Relaxed structures: amorphous Ta50Bi30Nb20 oxide

A learned potential made each cell by melting and quenching, and DFT then relaxed it at 0 K.

A cell of the glass, with its volume free (Bi10Nb6O70Ta16), relaxed in r2SCAN+rVV10:
102
Lattice="11.1945 0 0 0 11.1945 0 0 0 11.1945" pbc="T T T"
O 11.094 1.876 0.457
O 7.916 8.992 0.545
O 2.085 10.338 0.489
Ta 0.306 11.088 0.531
O 5.825 10.971 0.739
O 5.515 2.624 0.799
Ta 4.003 7.406 0.809
Nb 7.668 10.821 0.769
O 8.71 3.108 1.049
O 0.753 4.931 1.211
O 9.576 0.086 1.521
O 5.65 7.958 1.522
O 3.521 1.332 1.561
Bi 6.399 4.65 1.593
O 7.964 6.234 1.749
Bi 1.319 2.804 1.92
O 0.088 9.451 1.918
O 2.541 7.523 1.957
Bi 0.346 6.926 2.148
Ta 5.277 1.033 2.232
O 7.279 1.166 2.188
Ta 7.481 7.953 2.238
O 0.91 0.551 2.389
O 4.557 5.674 2.372
Nb 8.744 2.339 2.801
O 7.796 9.968 2.808
O 9.396 8.144 2.998
Ta 9.828 10.002 3.024
Bi 2.476 10.324 3.005
O 10.563 2.915 3.338
O 5.054 10.744 3.348
O 7.799 3.564 3.607
O 5.316 2.37 3.651
O 0.878 5.161 3.827
O 6.726 7.802 4.022
O 9.11 0.733 4.095
Bi 3.321 6.013 4.142
O 1.622 8.696 4.247
O 10.811 10.229 4.68
O 2.796 0.386 4.893
Nb 0.083 3.871 4.884
Bi 6.427 9.85 4.922
O 1.7 2.946 5.169
O 10.892 7.359 5.288
O 3.944 4.233 5.352
Nb 5.18 2.623 5.522
O 9.861 4.768 5.82
O 4.532 6.893 5.811
O 4.452 9.494 5.761
Ta 9.678 0.474 5.918
Bi 6.731 6.186 5.947
Ta 0.67 8.997 5.876
O 5.493 0.711 6.168
O 6.528 3.454 6.247
O 8.769 9.85 6.164
O 10.811 1.966 6.288
Ta 3.599 0.03 6.502
O 0.988 4.952 6.53
O 2.255 9.697 6.596
O 1.89 7.389 6.705
O 3.695 2.152 6.842
Ta 2.482 3.721 6.824
Ta 10.665 6.279 6.796
O 6.745 8.161 6.833
O 8.302 1.153 6.956
Ta 3.605 8.149 7.047
O 11.129 10.814 7.062
O 8.718 6.591 7.171
O 10.548 8.413 7.501
Ta 8.374 8.724 7.658
O 2.377 0.402 8.008
O 3.376 4.882 8.007
Nb 0.583 1.144 8.124
O 6.356 5.554 8.094
O 1.409 2.871 8.168
O 4.043 9.792 8.231
O 4.291 7.194 8.546
Bi 6.966 0.992 8.563
O 7.545 10.128 8.577
O 11.09 6.32 8.686
O 10.221 1.507 9.103
Ta 4.77 5.452 9.232
O 1.481 8.963 9.161
O 7.981 3.252 9.421
Bi 8.12 5.492 9.411
O 8.972 7.967 9.397
O 4.705 3.484 9.586
Ta 10.919 8.225 9.601
Ta 2.785 10.256 9.765
O 1.126 0.359 9.921
O 4.005 0.633 10.038
O 10.332 4.191 10.2
Bi 1.127 5.083 10.302
O 8.122 0.827 10.535
Nb 9.433 2.609 10.479
O 10.538 9.811 10.591
O 6.267 5.521 10.679
O 3.68 5.933 10.826
O 3.755 8.791 10.794
Ta 4.004 2.299 10.866
O 2.351 3.132 11.117
O 0.273 7.144 11.076

A cell of the glass, with its volume free (Bi9Nb6O66Ta15), relaxed in r2SCAN+rVV10:
96
Lattice="11.2285 0 0 0 11.2285 0 0 0 11.2285" pbc="T T T"
O 2.317 5.033 0.088
O 7.78 5.575 0.245
Ta 8.488 7.615 0.432
O 8.767 9.506 0.421
Ta 3.473 1.444 0.577
O 2.955 10.949 0.832
O 1.537 1.749 1.122
Nb 11.078 2.457 1.087
O 9.645 3.924 1.109
Ta 3.332 6.211 1.133
O 10.181 6.335 1.064
O 2.515 7.874 1.099
O 5.237 6.034 1.267
O 5.138 9.284 1.444
Ta 9.809 10.753 1.521
O 5.141 0.72 1.634
O 0.116 9.876 1.747
O 3.954 2.827 1.887
O 6.969 3.067 2.005
O 10.041 1.338 2.232
O 0.563 3.821 2.258
O 8.101 7.467 2.259
Bi 7.024 5.22 2.706
Nb 10.47 5.201 2.673
O 2.918 5.625 2.829
Ta 5.591 2.238 2.867
Nb 5.389 10.274 2.981
O 8.689 10.436 3.037
O 9.063 4.575 3.552
O 10.628 6.975 3.594
O 6.472 0.684 3.696
Bi 2.446 3.63 3.784
O 6.421 9.062 3.885
O 5.653 4.002 3.963
O 3.907 10.438 4.068
Bi 8.421 8.38 4.225
O 0.471 4.869 4.492
O 4.372 2.106 4.608
Bi 8.596 0.737 4.663
O 10.735 11.197 4.745
O 7.57 6.417 4.909
O 2.145 7.374 4.86
Bi 4.212 6.691 5.242
Ta 0.476 6.806 5.164
O 1.282 2.535 5.471
O 3.438 4.63 5.471
Bi 3.729 0.351 5.934
Nb 5.227 3.512 5.881
O 10.924 8.41 6.008
O 8.171 10.289 5.963
O 6.973 2.743 6.176
Ta 0.096 10.285 6.199
Ta 0.178 3.721 6.323
O 6.081 8.026 6.346
O 9.778 2.839 6.449
O 1.893 10.292 6.364
O 5.673 5.248 6.467
O 5.596 10.825 6.738
O 0.207 5.756 6.756
Nb 7.376 6.403 6.822
O 8.454 4.94 7.15
O 3.624 7.253 7.186
Ta 6.813 9.505 7.242
O 4.339 2.486 7.302
O 8.366 7.901 7.359
O 10.636 11.154 7.702
Ta 8.165 3.064 7.804
O 0.895 3.481 8.033
O 8.794 1.464 8.553
Bi 10.882 7.462 8.57
O 6.464 2.99 8.662
O 5.517 8.851 8.69
O 3.352 4.457 8.783
O 6.547 6.091 8.777
Ta 3.69 7.926 8.904
O 7.849 10.193 8.889
Ta 4.618 2.949 9.206
O 1.805 7.898 9.216
Ta 9.519 10.985 9.273
O 8.875 4.003 9.419
O 10.556 9.419 9.587
Ta 1.714 4.141 9.663
O 0.247 5.554 9.712
O 9.346 6.841 10.027
O 3.59 9.59 9.982
O 2.719 2.522 10.221
O 4.761 1.313 10.269
O 4.237 6.756 10.274
Nb 6.084 5.881 10.513
O 0.029 3.294 10.579
O 5.276 4.171 10.552
Bi 5.673 9.962 10.649
Ta 9.835 4.941 10.668
O 6.756 7.87 10.933
O 10.022 0.579 10.997
Bi 1.67 9.44 11.188

A cell of the glass, with its volume free (Bi9Nb6O66Ta15), relaxed in r2SCAN+rVV10:
96
Lattice="11.5279 0 0 0 11.5279 0 0 0 11.5279" pbc="T T T"
O 9.353 0.839 0.145
O 3.306 6.599 0.121
Ta 4.088 8.269 0.103
O 7.636 9.75 0.071
O 10.363 3.416 0.625
O 5.789 7.419 0.643
O 2.818 9.475 0.911
O 10.742 6.124 1.155
O 5.193 9.628 1.295
O 1.308 4.418 1.443
O 6.626 4.522 1.447
Ta 3.89 11.134 1.407
O 8.354 7.459 1.496
Ta 5.924 2.789 1.596
O 9.854 9.916 1.608
O 7.664 1.973 1.745
Ta 9.55 2.028 1.679
Ta 7.007 8.78 1.68
Bi 0.262 10.547 2.003
O 5.394 0.624 2.152
Ta 11.268 4.634 2.334
O 10.872 0.921 2.404
O 2.65 0.21 2.713
O 7.474 10.401 2.683
O 4.714 3.086 2.969
O 9.67 3.517 3.009
O 6.516 8.142 3.485
O 11.363 6.184 3.563
Ta 6.501 0.019 3.792
O 0.619 3.847 3.968
O 7.394 1.486 4.265
O 7.672 5.714 4.374
Bi 3.82 4.084 4.639
O 4.62 11.354 4.569
Nb 2.685 0.468 4.684
O 1.129 11.022 4.849
Nb 7.148 7.254 5.048
O 2.801 2.242 5.08
Bi 8.423 3.564 5.064
Nb 0.362 5.291 5.122
O 2.14 6.077 5.343
O 6.73 10.487 5.435
O 10.176 2.201 5.524
O 5.751 3.886 5.648
O 10.067 5.044 5.756
O 8.574 7.896 6.058
O 5.777 6.813 6.361
O 3.995 8.947 6.492
Ta 5.116 10.637 6.503
O 3.094 11.213 6.47
Bi 1.75 9.492 6.609
O 9.805 11.026 6.583
O 1.312 4.01 6.68
O 3.875 4.923 7.041
O 0.346 6.435 6.973
Nb 10.001 1.289 7.05
O 8.079 1.914 7.098
Ta 5.879 4.794 7.319
O 7.752 4.84 7.252
Ta 2.191 5.79 7.356
O 5.331 0.527 7.594
O 0.31 1.434 7.639
Bi 9.828 6.002 7.692
Bi 8.819 9.538 7.708
O 6.025 9.339 7.783
O 2.92 7.408 8.034
Ta 4.829 7.883 8.017
O 10.708 8.581 8.134
O 10.603 4.014 8.244
Nb 1.194 2.959 8.305
O 2.883 2.386 8.529
O 5.898 3.321 8.611
O 1.45 10.152 8.604
O 5.541 6.245 8.75
Ta 7.613 2.308 8.93
O 1.789 4.955 9.043
O 9.581 1.866 9.068
O 9.819 10.586 9.494
Bi 4.576 1.462 9.609
Nb 0.133 9.348 9.666
O 6.895 0.923 9.815
O 4.443 8.62 9.835
O 0.468 2.877 10.131
Ta 10.193 3.52 10.082
O 8.203 3.599 10.249
O 10.343 5.478 10.28
O 1.026 7.892 10.327
O 7.848 6.326 10.576
O 9.919 8.417 10.793
Bi 6.035 5.414 11.108
Bi 1.3 5.787 11.071
O 0.023 10.496 11.312
O 3.558 0.402 11.376
Ta 9.362 10.507 11.37
O 5.13 2.783 11.458
Ta 9.385 6.826 11.523

A cell of the glass, with its volume free (Bi9Nb6O66Ta15), relaxed in r2SCAN+rVV10:
96
Lattice="11.2002 0 0 0 11.2002 0 0 0 11.2002" pbc="T T T"
O 1.764 6.731 0.036
O 1.66 9.579 0.037
Ta 1.856 3.686 0.09
Nb 3.777 6.286 0.105
O 6.869 7.964 0.165
O 5.507 5.584 0.253
O 2.352 1.953 0.434
O 7.859 5.223 0.868
O 7.616 2.099 0.951
O 9.43 9.966 0.988
Bi 0.816 0.116 1.187
Ta 8.243 0.257 1.441
O 3.12 4.681 1.388
Bi 9.203 3.516 1.457
O 0.76 4.058 1.588
O 4.002 7.415 1.561
O 6.296 11.014 1.641
Ta 6.946 6.729 1.713
O 9.765 1.259 2.051
Bi 4.114 1.601 2.31
O 2.811 11.079 2.357
O 8.411 7.146 2.696
O 5.99 8.586 2.807
O 5.757 6.114 3.007
Nb 2.091 4.683 3.133
O 0.37 10.309 3.258
O 8.108 10.784 3.338
O 8.282 3.763 3.386
O 2.995 2.908 3.54
Ta 4.389 7.524 3.489
O 2.532 8.279 3.516
Ta 6.211 10.395 3.549
O 0.605 1.866 3.559
O 0.602 5.827 3.665
O 3.353 5.858 3.744
O 5.313 0.811 3.902
Ta 2.108 10.056 3.989
Bi 10.032 0.717 4.386
O 4.339 9.584 4.365
Bi 9.388 7.953 4.542
O 2.718 0.53 4.89
O 9.454 5.839 5.038
Ta 1.655 2.086 5.074
O 1.635 4.102 5.09
Nb 8.549 4.035 5.175
O 10.406 3.696 5.348
O 5.276 7.439 5.364
O 6.662 9.942 5.449
Ta 0.172 5.459 5.508
O 8.348 2.097 5.622
O 1.333 9.612 5.703
O 7.014 5.141 5.803
O 9.401 10.075 5.776
O 0.303 1.229 6.126
O 10.98 7.419 6.134
O 1.923 6.331 6.173
O 8.033 7.818 6.296
Ta 4.858 9.331 6.256
O 2.874 2.558 6.751
Nb 6.227 6.456 6.818
O 6.023 2.512 6.864
Ta 1.438 8.112 6.929
O 3.341 8.463 6.87
O 4.443 11.01 6.997
Nb 8.182 9.622 7.065
Ta 4.415 1.666 7.278
O 4.709 5.612 7.379
O 8.564 3.912 7.508
O 0.073 4.859 7.507
O 7.423 0.148 7.554
Ta 7.827 2 7.552
O 5.996 8.553 7.607
Bi 2.615 5.05 7.879
O 9.79 10.235 8.236
Bi 0.352 0.261 8.253
O 9.801 1.876 8.304
O 1.077 9.29 8.461
Ta 10.24 3.745 8.636
O 1.735 6.983 8.621
O 6.864 6.523 8.742
O 4.321 1.761 9.073
O 8.001 8.959 9.074
O 7.111 2.288 9.301
Ta 6.107 8.365 9.679
O 0.594 3.403 9.827
O 5.512 10.102 9.82
O 4.376 7.495 9.916
O 9.288 4.486 10.031
Bi 7.041 4.705 10.036
O 3.122 4.687 10.118
Nb 1.11 8.15 10.223
Ta 9.368 9.861 10.227
O 10.775 11.196 10.31
O 10.45 8.217 10.368
Bi 5.906 0.924 10.541
O 7.93 11.16 10.651
